Relaxed point defects in Hf5O2N5 (C2/m)

Each is one defect in a periodic cell, named by the atoms that it adds and removes. Nearby atoms may have rearranged, and its site needn't be the most stable one. Unless it was free, the lattice is the bulk crystal's, which may come from another functional.

One interstitial B atom (BHf30N30O12), relaxed in LDA with the lattice free:
73
Lattice="0 -9.1211 0 -2.728 4.5605 -8.5704 10.3222 0 -0.0231" pbc="T T T"
Hf 7.566 -4.553 -8.591
Hf 7.57 -1.507 -8.438
Hf 7.57 1.523 -8.438
N 3.865 -4.553 -8.195
N -1.234 -3.055 -8.146
N 3.874 -1.518 -8.145
N -1.11 0.008 -8.129
N 3.874 1.534 -8.145
N -1.234 3.07 -8.146
Hf -0.133 -4.553 -6.956
Hf 4.929 -3.066 -6.962
Hf -0.048 -1.582 -6.999
Hf -0.048 1.598 -6.999
Hf 4.929 3.081 -6.962
Hf 5.005 0.008 -6.9
O 6.55 -4.553 -6.759
O 1.467 -3.068 -6.758
B -1.804 0.008 -6.783
O 1.487 0.008 -6.755
O 1.467 3.084 -6.758
O 6.38 -1.68 -6.74
O 6.38 1.695 -6.74
N 3.972 -4.553 -5.572
N 3.949 -1.518 -5.563
N -0.912 0.008 -5.572
N 3.949 1.534 -5.563
N -1.093 -6.045 -5.55
N -1.093 -3.061 -5.55
Hf 7.746 -1.504 -5.128
Hf 7.746 1.519 -5.128
Hf 7.738 -4.553 -4.977
Hf 2.551 -6.072 -4.905
Hf 2.551 -3.034 -4.905
Hf 2.546 0.008 -4.914
N 6.357 0.008 -4.448
N 6.405 -6.069 -4.316
N 6.405 -3.037 -4.316
N 1.243 -4.553 -4.18
N 1.265 -1.525 -4.153
N 1.265 1.54 -4.153
Hf 5.054 -4.553 -3.661
Hf 5.054 -1.513 -3.687
Hf 5.054 1.528 -3.687
Hf -0.154 -6.082 -3.577
Hf -0.154 -3.023 -3.577
Hf -0.191 0.008 -3.629
N 8.703 -1.506 -3.058
N 8.703 1.522 -3.059
N 3.611 -6.063 -3.034
N 8.733 -4.553 -3.001
N 3.611 -3.042 -3.034
N 3.617 0.008 -3.04
O 6.157 -7.596 -1.88
O 6.159 -4.553 -1.851
O 6.157 -1.51 -1.88
O 0.967 -6.045 -1.767
O 0.967 -3.061 -1.767
O 0.964 0.008 -1.839
Hf 2.506 -7.593 -1.713
Hf 2.541 -4.553 -1.705
Hf 2.506 -1.513 -1.713
Hf 7.717 0.008 -1.678
Hf 7.722 -6.076 -1.646
Hf 7.722 -3.03 -1.646
N 8.822 -7.598 -0.475
N 3.67 -6.084 -0.498
N 3.67 -3.021 -0.498
N 8.822 -1.508 -0.475
N 3.651 0.008 -0.508
N 8.825 -4.553 -0.4
Hf 5.124 -7.601 -0.076
Hf 5.124 -1.505 -0.076
Hf 5.16 -4.553 -0.031
